Relaxed structures from a DFT study of WF6 adsorbed on bare monoclinic HfO2(-111)

They can include metastable forms and reference structures, such as a clean host or a free molecule. Learned potentials proposed many of the starting structures, and made any amorphous part.

A slab (F6Hf36O72W), relaxed in r2SCAN+rVV10 with the first 36 atoms held:
115
Lattice="11.8704 0 0 -4.9449 11.0328 0 0 0 30" pbc="T T F"
O 7.925 3.174 5
O 2.319 6.852 5
O -3.286 10.529 5
O 10.59 0.415 5.448
O 4.985 4.093 5.448
O -0.62 7.771 5.448
O 4.385 0.5 5.553
O -1.22 4.177 5.553
O 5.045 7.855 5.553
O 8.164 0.628 5.949
Hf 9.442 2.306 5.904
O 2.559 4.306 5.949
Hf 3.837 5.984 5.904
O -3.046 7.983 5.949
Hf -1.768 9.662 5.904
O 1.771 1.988 6.135
O 8.036 5.665 6.135
O 2.431 9.343 6.135
Hf 3.791 2.556 6.16
Hf -1.815 6.234 6.16
Hf 4.451 9.911 6.16
Hf 6.25 0.095 6.445
Hf 0.579 0.316 6.425
Hf 0.645 3.773 6.445
Hf 6.844 3.994 6.425
Hf 6.91 7.45 6.445
Hf 1.239 7.671 6.425
O 5.826 2.099 6.943
O 0.221 5.776 6.943
O 6.486 9.454 6.943
O -0.571 2.208 7.154
O 5.695 5.886 7.154
O 0.089 9.564 7.154
O 8.513 3.061 7.492
O 2.908 6.738 7.492
O -2.697 10.416 7.492
O 3.736 2.893 8.133
O -1.88 6.542 8.123
O 4.392 10.24 8.136
O 6.64 0.176 8.504
O 1.027 3.844 8.505
O 7.287 7.538 8.49
O 0.228 0.269 8.732
O 6.493 3.937 8.732
O 0.892 7.621 8.727
Hf 5.484 2.028 9.036
Hf -0.106 5.701 9.045
Hf 6.137 9.378 9.034
O 4.226 0.428 9.212
O 4.87 7.788 9.222
Hf -0.301 2.24 9.31
O -1.377 4.102 9.274
Hf 5.986 5.92 9.268
Hf 0.381 9.59 9.276
O 9.625 1.668 9.547
Hf 8.534 3.529 9.496
Hf 2.924 7.196 9.52
O -1.576 9.037 9.523
Hf -2.664 10.867 9.456
O 4.053 5.349 9.564
Hf 2.774 3.79 9.745
Hf -2.843 7.443 9.721
Hf 8.371 0.069 9.754
O 1.79 1.826 10.028
O 8.029 5.507 10.039
O 2.43 9.178 10.063
O 7.225 1.92 10.294
O 1.63 5.594 10.271
O -3.991 9.282 10.269
O 4.521 2.894 10.643
O -1.083 6.668 10.582
O 5.197 10.27 10.651
O 6.006 6.415 11.267
O 0.387 10.007 11.3
O -0.282 2.516 11.366
O 8.858 3.555 11.637
O -2.389 10.91 11.576
O 3.159 7.205 11.667
O 2.408 3.64 11.827
O -3.186 7.368 11.803
O 3.088 11.015 11.844
Hf 1.528 1.658 12.152
Hf 7.642 5.476 12.336
Hf -3.609 9.349 12.335
Hf 7.615 1.974 12.351
O -0.055 5.052 12.393
Hf 2.069 9.081 12.36
Hf 1.96 5.615 12.451
Hf 4.483 3.216 12.618
O 6.506 3.773 12.602
Hf -1.159 6.885 12.56
Hf 5.138 10.574 12.626
O 0.265 0.123 12.732
O 0.852 7.397 12.743
O 6.353 8.828 12.802
O 5.721 1.452 12.86
Hf -1.295 3.537 12.867
Hf 5.053 7.132 12.86
Hf -0.506 10.788 12.9
O 3.97 5.229 13.127
O 9.5 1.589 13.244
O -1.744 8.967 13.202
O 3.283 1.635 13.265
O -2.376 5.4 13.276
O 3.937 9.028 13.31
O 0.591 2.629 13.815
O 6.587 6.291 13.762
O 1.007 9.93 13.785
F 1.5 4.929 14.408
F -0.89 4.021 14.93
W 0.937 3.187 15.519
F 2.769 3.437 15.72
F 1.6 1.465 15.81
F -0.338 2.408 16.603
F 0.79 4.564 16.749

A slab (F6Hf36O72W), relaxed in r2SCAN+rVV10 with the first 36 atoms held:
115
Lattice="11.8704 0 0 -4.9449 11.0328 0 0 0 30" pbc="T T F"
O 7.925 3.174 5
O 2.319 6.852 5
O -3.286 10.529 5
O 10.59 0.415 5.448
O 4.985 4.093 5.448
O -0.62 7.771 5.448
O 4.385 0.5 5.553
O -1.22 4.177 5.553
O 5.045 7.855 5.553
O 8.164 0.628 5.949
Hf 9.442 2.306 5.904
O 2.559 4.306 5.949
Hf 3.837 5.984 5.904
O -3.046 7.983 5.949
Hf -1.768 9.662 5.904
O 1.771 1.988 6.135
O 8.036 5.665 6.135
O 2.431 9.343 6.135
Hf 3.791 2.556 6.16
Hf -1.815 6.234 6.16
Hf 4.451 9.911 6.16
Hf 6.25 0.095 6.445
Hf 0.579 0.316 6.425
Hf 0.645 3.773 6.445
Hf 6.844 3.994 6.425
Hf 6.91 7.45 6.445
Hf 1.239 7.671 6.425
O 5.826 2.099 6.943
O 0.221 5.776 6.943
O 6.486 9.454 6.943
O -0.571 2.208 7.154
O 5.695 5.886 7.154
O 0.089 9.564 7.154
O 8.513 3.061 7.492
O 2.908 6.738 7.492
O -2.697 10.416 7.492
O 3.734 2.896 8.133
O -1.863 6.577 8.129
O 4.397 10.274 8.13
O 6.636 0.18 8.508
O 1.043 3.857 8.5
O 7.299 7.53 8.491
O 0.229 0.268 8.735
O 6.496 3.944 8.732
O 0.89 7.633 8.738
Hf -0.112 5.69 9.029
Hf 6.136 9.383 9.027
Hf 5.473 2.047 9.084
O 4.208 0.417 9.203
O -1.401 4.115 9.168
O 4.871 7.793 9.164
Hf -0.27 2.26 9.264
Hf 5.982 5.918 9.269
Hf 0.364 9.617 9.289
Hf 8.532 3.531 9.5
Hf 2.935 7.211 9.462
Hf -2.677 10.882 9.485
O 9.662 1.684 9.592
O 4.042 5.367 9.579
O -1.567 9.018 9.585
Hf 8.375 0.119 9.744
Hf -2.838 7.419 9.733
Hf 2.824 3.737 9.788
O 8.029 5.509 10.043
O 2.428 9.216 10.039
O 1.774 1.827 10.056
O 7.23 1.917 10.308
O 1.619 5.609 10.268
O -4.007 9.252 10.27
O -1.092 6.544 10.647
O 5.162 10.227 10.646
O 4.513 2.866 10.665
O -0.199 2.842 11.24
O 6.019 6.446 11.264
O 0.425 10.097 11.348
O 8.848 3.584 11.637
O 3.207 7.298 11.56
O -2.384 10.847 11.59
O -3.181 7.345 11.831
O 8.037 0.026 11.864
O 2.437 3.75 11.884
Hf 2.176 9.085 12.189
Hf 1.424 1.81 12.288
Hf 7.664 5.434 12.326
Hf 1.973 5.74 12.305
Hf -3.635 9.325 12.315
Hf 7.718 2.035 12.415
O 0.241 0.124 12.528
O 6.45 3.725 12.491
Hf -1.154 6.901 12.612
O 0.865 7.549 12.594
Hf 5.157 10.596 12.61
Hf 4.423 3.412 12.869
Hf -1.136 3.503 12.857
O 0.103 5.216 12.888
Hf 5.087 7.164 12.869
O 6.383 8.852 12.926
Hf -0.725 10.777 12.86
O 3.333 1.642 13.047
O 9.673 1.602 13.044
O 3.824 5.447 13.191
O -1.736 8.953 13.222
O 3.947 9.009 13.249
O 5.852 1.213 13.281
O -2.34 5.365 13.305
O 0.385 2.622 13.735
O 6.578 6.233 13.746
O 1.218 9.917 13.871
F 7.606 2.026 14.573
F 4.622 3.373 14.755
F 4.367 0.075 14.943
W 6.425 0.384 14.966
F 3.256 10.89 15.124
F 5.836 1.605 16.203
F 1.254 10.246 16.391

A slab (F6Hf36O72W), relaxed in r2SCAN+rVV10 with the first 36 atoms held:
115
Lattice="11.8704 0 0 -4.9449 11.0328 0 0 0 30" pbc="T T F"
O 7.925 3.174 5
O 2.319 6.852 5
O -3.286 10.529 5
O 10.59 0.415 5.448
O 4.985 4.093 5.448
O -0.62 7.771 5.448
O 4.385 0.5 5.553
O -1.22 4.177 5.553
O 5.045 7.855 5.553
O 8.164 0.628 5.949
Hf 9.442 2.306 5.904
O 2.559 4.306 5.949
Hf 3.837 5.984 5.904
O -3.046 7.983 5.949
Hf -1.768 9.662 5.904
O 1.771 1.988 6.135
O 8.036 5.665 6.135
O 2.431 9.343 6.135
Hf 3.791 2.556 6.16
Hf -1.815 6.234 6.16
Hf 4.451 9.911 6.16
Hf 6.25 0.095 6.445
Hf 0.579 0.316 6.425
Hf 0.645 3.773 6.445
Hf 6.844 3.994 6.425
Hf 6.91 7.45 6.445
Hf 1.239 7.671 6.425
O 5.826 2.099 6.943
O 0.221 5.776 6.943
O 6.486 9.454 6.943
O -0.571 2.208 7.154
O 5.695 5.886 7.154
O 0.089 9.564 7.154
O 8.513 3.061 7.492
O 2.908 6.738 7.492
O -2.697 10.416 7.492
O 3.729 2.891 8.133
O -1.867 6.579 8.138
O 4.391 10.219 8.123
O 6.632 0.172 8.483
O 1.029 3.86 8.505
O 7.295 7.525 8.509
O 0.228 0.265 8.723
O 6.492 3.952 8.733
O 0.892 7.613 8.739
Hf 5.473 2.022 9.03
Hf 6.167 9.378 9.043
Hf -0.141 5.714 9.063
O 4.217 0.431 9.212
O -1.393 4.106 9.198
Hf -0.284 2.237 9.26
Hf 5.97 5.923 9.307
O 4.89 7.779 9.276
Hf 0.387 9.593 9.271
O 9.633 1.674 9.528
Hf 8.537 3.522 9.463
O 4.018 5.346 9.548
Hf 2.933 7.198 9.501
Hf -2.677 10.882 9.502
O -1.544 9.035 9.577
Hf 8.367 0.081 9.71
Hf 2.759 3.751 9.75
Hf -2.808 7.46 9.766
O 1.771 1.83 10.04
O 2.444 9.176 10.043
O 8.041 5.519 10.051
O 7.198 1.908 10.256
O 1.608 5.594 10.306
O -3.964 9.282 10.269
O 4.528 2.911 10.649
O 5.176 10.313 10.598
O -1.09 6.556 10.691
O -0.251 2.688 11.27
O 0.448 10.097 11.265
O 5.944 6.19 11.371
O 8.787 3.498 11.542
O -2.401 10.938 11.643
O 3.229 7.223 11.665
O 8.023 0.023 11.801
O -3.163 7.361 11.844
O 2.427 3.667 11.85
Hf 7.763 5.361 12.197
Hf 1.423 1.741 12.337
Hf 7.587 2.006 12.313
F 6.264 8.674 12.294
Hf 2.072 9.128 12.327
Hf 1.957 5.663 12.355
Hf -3.516 9.355 12.421
O 0.171 0.033 12.6
Hf 4.47 3.213 12.622
O 0.871 7.462 12.631
Hf 5.072 10.666 12.556
O 6.513 3.814 12.749
O 5.692 1.497 12.787
Hf -1.189 6.88 12.752
Hf -1.168 3.41 12.866
O 0.112 5.133 12.94
Hf 4.953 7.054 12.94
Hf -0.496 10.827 12.859
O 9.558 5.154 13.141
O -1.582 9.006 13.077
O 9.467 1.591 13.196
O 4.017 9.069 13.212
O 3.284 1.681 13.317
O 3.882 5.278 13.259
O 6.983 6.492 13.734
O 0.344 2.533 13.766
O 1.054 9.995 13.752
O 7.687 8.979 14.389
F -2.511 7.069 14.542
F 5.264 7.452 14.928
W 7.489 7.479 15.359
F 7.459 5.745 16.089
F -3.065 7.857 16.614
F 6.482 8.211 16.714
